Relaxed structures: P42/mnm RuO2(100) on I-42d ZnGeP2(110)

6 cells of RuO2(100) on 2 of ZnGeP2(110), with [01-2] along [1-10]; the film is strained by +0.5% and −2.1% in the plane and +1.1% along its normal. The learned potential PET-MAD placed the film on the substrate, for up to three pairs of terminations. DFT then relaxed up to 6 Å on each side of the interface, with the rest of the substrate held and the rest of the film rigid, and the same atoms of each slab alone.

The strained slab of P42/mnm RuO2(100) alone (72 O and 36 Ru atoms), relaxed in r2SCAN+rVV10:
108
Lattice="4.4856 6.2368 0 -8.6715 6.2368 0 0 0 26.88" pbc="T T F"
O -2.437 2.978 6.845
O 1.949 2.978 6.845
O -6.772 6.096 6.845
O -2.386 6.096 6.846
O 1.999 6.096 6.845
O -2.336 9.214 6.846
Ru -1.903 1.411 7.781
Ru -6.239 4.53 7.781
Ru -1.853 4.529 7.781
Ru 2.533 4.53 7.781
Ru -6.189 7.648 7.781
Ru -1.803 7.648 7.781
O -0.908 2.965 8.626
O -5.244 6.084 8.626
O -0.858 6.084 8.626
O 3.528 6.084 8.626
O -5.194 9.203 8.626
O -0.808 9.202 8.626
O -3.101 4.519 9.191
O 1.284 4.519 9.191
O -7.437 7.638 9.191
O -3.051 7.638 9.191
O 1.334 7.638 9.191
O -3.001 10.756 9.191
Ru -3.992 2.969 10.045
Ru 0.394 2.97 10.045
Ru -8.327 6.088 10.046
Ru -3.942 6.088 10.045
Ru 0.444 6.088 10.045
Ru -3.892 9.206 10.046
O -0.501 1.419 10.915
O -4.837 4.538 10.915
O -0.451 4.538 10.915
O -4.787 7.656 10.915
O -0.401 7.656 10.915
O -4.737 10.774 10.915
O -2.673 2.98 11.447
O 1.713 2.98 11.447
O -7.009 6.099 11.447
O -2.623 6.099 11.447
O 1.763 6.099 11.447
O -2.573 9.217 11.447
Ru -1.846 1.413 12.318
Ru -6.182 4.531 12.318
Ru -1.797 4.531 12.318
Ru 2.589 4.531 12.318
Ru -6.132 7.649 12.318
Ru -1.747 7.649 12.318
O -0.973 2.96 13.2
O -5.308 6.079 13.2
O -0.923 6.079 13.2
O 3.463 6.079 13.2
O -5.258 9.197 13.2
O -0.873 9.197 13.2
O -3.143 4.523 13.674
O 1.243 4.523 13.674
O -7.479 7.641 13.674
O -3.093 7.641 13.674
O 1.293 7.641 13.674
O -3.043 10.76 13.674
Ru -3.999 2.961 14.569
Ru 0.386 2.961 14.569
Ru -8.335 6.079 14.569
Ru -3.949 6.079 14.569
Ru 0.436 6.079 14.569
Ru -3.899 9.198 14.569
O -0.488 1.41 15.436
O -4.824 4.529 15.436
O -0.438 4.529 15.436
O -4.774 7.647 15.436
O -0.388 7.647 15.436
O -4.724 10.765 15.436
O -2.655 2.973 15.963
O 1.731 2.973 15.963
O -6.991 6.091 15.963
O -2.605 6.091 15.963
O 1.781 6.091 15.963
O -2.555 9.21 15.963
Ru -1.819 1.405 16.837
Ru -6.155 4.523 16.837
Ru -1.769 4.523 16.837
Ru 2.616 4.523 16.837
Ru -6.105 7.642 16.837
Ru -1.719 7.642 16.837
O -0.931 2.955 17.702
O -5.267 6.074 17.702
O -0.881 6.074 17.702
O 3.505 6.074 17.702
O -5.217 9.192 17.702
O -0.831 9.192 17.702
O -3.076 4.513 18.259
O 1.31 4.513 18.259
O -7.411 7.631 18.259
O -3.026 7.631 18.259
O 1.36 7.631 18.259
O -2.976 10.75 18.259
Ru -4.067 2.959 19.107
Ru 0.319 2.959 19.107
Ru -8.403 6.077 19.107
Ru -4.017 6.077 19.107
Ru 0.369 6.077 19.107
Ru -3.967 9.195 19.107
O -0.287 1.409 20.021
O -4.622 4.527 20.021
O -0.237 4.527 20.021
O -4.572 7.645 20.021
O -0.187 7.645 20.021
O -4.522 10.764 20.021
